Relaxed surfaces of N9Sc6Zr2K (P-3m1)

Miller indices refer to the conventional cell with roughly a = 3.2 Å, c = 24.6 Å. A slab's termination, or an adsorbate's site, needn't be the most stable one. Unless it was free, the lattice is the bulk crystal's, which may come from another functional.

A (0001) slab (2 K, 18 N, 12 Sc and 4 Zr atoms), relaxed in r2SCAN:
36
Lattice="3.2216 0 0 0 5.5799 0 0 0 40.1976" pbc="T T F"
K 0 0.07 8.012
N 1.611 4.677 9.9
N 0 1.83 9.956
Zr 1.611 0.938 10.949
Zr 0 3.702 10.857
N 1.611 2.795 12.362
N 0 5.575 12.388
Sc 0 1.864 13.642
Sc 1.611 4.645 13.625
N 1.611 0.934 14.942
N 0 3.716 14.943
Sc 1.611 2.791 16.222
Sc 0 5.579 16.219
N 0 1.859 17.522
N 1.611 4.651 17.519
Sc 1.611 0.93 18.806
Sc 0 3.72 18.807
N 1.611 2.791 20.098
N 0 5.579 20.099
Sc 0 1.86 21.392
Sc 1.611 4.65 21.391
N 1.611 0.931 22.676
N 0 3.719 22.679
Sc 1.611 2.791 23.978
Sc 0 5.579 23.976
N 0 1.856 25.256
N 1.611 4.654 25.254
Sc 1.611 0.926 26.556
Sc 0 3.724 26.573
N 1.611 2.795 27.81
N 0 5.574 27.836
Zr 0 1.852 29.249
Zr 1.611 4.667 29.34
N 1.611 0.96 30.242
N 0 3.693 30.298
K 1.611 2.72 32.186

A (0001) slab (1 K, 9 N, 6 Sc and 2 Zr atoms), relaxed in r2SCAN with the first 11 atoms held:
18
Lattice="3.2216 0 0 -1.6108 2.79 0 0 0 38.0694" pbc="T T F"
N 1.611 0.93 12.804
Sc 0 0 14.095
N 0 1.86 15.387
Sc 1.611 0.93 16.679
N 0 0 17.971
Sc 0 1.86 19.262
N 1.611 0.93 20.554
Sc 0 0 21.846
N 0 1.86 23.137
Sc 1.611 0.93 24.43
N 0 0 25.709
N 0 1.86 7.888
Zr 1.611 0.93 8.712
N 0 0 10.281
Sc 0 1.86 11.465
Zr 0 1.86 27.119
N 1.611 0.93 28.185
K 0 0 30.145
